Relaxed structures: Zr6AuGa

One point defect at a time was put into Zr6AuGa: Ga vacancy; Zr-on-Au antisite; He interstitial. The perfect cell has 32 atoms. Its lattice was held, and the atoms relaxed.

Zr6AuGa (Pm-3), relaxed in PBEsol:
{"group": "Pm-3", "cell": {"a": 5.432}, "sites": [["Au", "1a", 0, 0, 0], ["Ga", "1b", 0.5, 0.5, 0.5], ["Zr", "6g", 0, 0.249, 0.5]]}

Zr6AuGa (Pm-3), relaxed in r2SCAN+D3(BJ)-ATM:
{"group": "Pm-3", "cell": {"a": 5.475}, "sites": [["Au", "1a", 0, 0, 0], ["Ga", "1b", 0.5, 0.5, 0.5], ["Zr", "6g", 0, 0.2485, 0.5]]}

A neutral Ga vacancy in Zr6AuGa (Pm-3), 32-atom cell, relaxed in r2SCAN:
{"group": "Im-3", "cell": {"a": 10.991}, "sites": [["Au", "8c", 0.25, 0.25, 0.25], ["Ga", "6b", 0, 0, 0.5], ["Zr", "24g", 0, 0.2501, 0.3742], ["Zr", "24g", 0, 0.2532, 0.1266]]}

A neutral Ga vacancy in Zr6AuGa (Pm-3), 32-atom cell, relaxed in PBEsol:
{"group": "Im-3", "cell": {"a": 10.864}, "sites": [["Au", "8c", 0.25, 0.25, 0.25], ["Ga", "6b", 0, 0, 0.5], ["Zr", "24g", 0, 0.2504, 0.3745], ["Zr", "24g", 0, 0.2527, 0.1261]]}

A neutral Ga vacancy in Zr6AuGa (Pm-3), 32-atom cell, relaxed in r2SCAN+D3(BJ)-ATM:
{"group": "Im-3", "cell": {"a": 10.95}, "sites": [["Au", "8c", 0.25, 0.25, 0.25], ["Ga", "6b", 0, 0, 0.5], ["Zr", "24g", 0, 0.2502, 0.3742], ["Zr", "24g", 0, 0.2529, 0.1265]]}

A neutral Zr-on-Au antisite in Zr6AuGa (Pm-3), 32-atom cell, relaxed in r2SCAN:
{"group": "Im-3", "cell": {"a": 10.991}, "sites": [["Au", "6b", 0, 0, 0.5], ["Ga", "8c", 0.25, 0.25, 0.25], ["Zr", "2a", 0, 0, 0], ["Zr", "24g", 0, 0.1293, 0.2499], ["Zr", "24g", 0, 0.3781, 0.252]]}

A neutral Zr-on-Au antisite in Zr6AuGa (Pm-3), 32-atom cell, relaxed in PBEsol:
{"group": "Im-3", "cell": {"a": 10.864}, "sites": [["Au", "6b", 0, 0, 0.5], ["Ga", "8c", 0.25, 0.25, 0.25], ["Zr", "2a", 0, 0, 0], ["Zr", "24g", 0, 0.1285, 0.2512], ["Zr", "24g", 0, 0.3768, 0.2522]]}

A neutral Zr-on-Au antisite in Zr6AuGa (Pm-3), 32-atom cell, relaxed in r2SCAN+D3(BJ)-ATM:
{"group": "Im-3", "cell": {"a": 10.95}, "sites": [["Au", "6b", 0, 0, 0.5], ["Ga", "8c", 0.25, 0.25, 0.25], ["Zr", "2a", 0, 0, 0], ["Zr", "24g", 0, 0.1293, 0.25], ["Zr", "24g", 0, 0.378, 0.2519]]}

A neutral He interstitial in Zr6AuGa (Pm-3), 32-atom cell, relaxed in r2SCAN:
{"group": "R3", "cell": {"a": 15.544, "c": 9.519}, "sites": [["Au", "3a", 0, 0, 0.0108], ["Au", "9b", 0.0008, 0.5008, 0.9996], ["Ga", "3a", 0, 0, 0.4822], ["Ga", "9b", 0.1667, 0.8329, 0.8326], ["He", "3a", 0, 0, 0.7439], ["Zr", "9b", 0.0006, 0.6269, 0.2486], ["Zr", "9b", 0.001, 0.1274, 0.248], ["Zr", "9b", 0.0417, 0.3335, 0.0833], ["Zr", "9b", 0.0418, 0.2091, 0.5817], ["Zr", "9b", 0.0421, 0.8342, 0.0816], ["Zr", "9b", 0.1314, 0.1303, 0.7495], ["Zr", "9b", 0.167, 0.4582, 0.5815], ["Zr", "9b", 0.1674, 0.7082, 0.0841]]}

A neutral He interstitial in Zr6AuGa (Pm-3), 32-atom cell, relaxed in PBEsol:
{"group": "R3", "cell": {"a": 15.364, "c": 9.408}, "sites": [["Au", "3a", 0, 0, 0.0095], ["Au", "9b", 0.0008, 0.5006, 0.9995], ["Ga", "3a", 0, 0, 0.4821], ["Ga", "9b", 0.1668, 0.8329, 0.8327], ["He", "3a", 0, 0, 0.7415], ["Zr", "9b", 0.0004, 0.6267, 0.2492], ["Zr", "9b", 0.0007, 0.1272, 0.248], ["Zr", "9b", 0.0419, 0.2091, 0.5819], ["Zr", "9b", 0.0419, 0.3333, 0.0832], ["Zr", "9b", 0.0419, 0.8337, 0.0821], ["Zr", "9b", 0.1319, 0.1309, 0.7498], ["Zr", "9b", 0.1667, 0.4581, 0.5817], ["Zr", "9b", 0.1675, 0.7083, 0.0836]]}

A neutral He interstitial in Zr6AuGa (Pm-3), 32-atom cell, relaxed in r2SCAN+D3(BJ)-ATM:
{"group": "R3", "cell": {"a": 15.486, "c": 9.483}, "sites": [["Au", "3a", 0, 0, 0.0105], ["Au", "9b", 0.0008, 0.5007, 0.9996], ["Ga", "3a", 0, 0, 0.4822], ["Ga", "9b", 0.1667, 0.8329, 0.8326], ["He", "3a", 0, 0, 0.7435], ["Zr", "9b", 0.0006, 0.6269, 0.2487], ["Zr", "9b", 0.0009, 0.1273, 0.248], ["Zr", "9b", 0.0418, 0.3334, 0.0834], ["Zr", "9b", 0.0418, 0.2092, 0.5817], ["Zr", "9b", 0.0421, 0.8341, 0.0816], ["Zr", "9b", 0.1314, 0.1303, 0.7495], ["Zr", "9b", 0.1669, 0.4582, 0.5815], ["Zr", "9b", 0.1675, 0.7082, 0.0841]]}
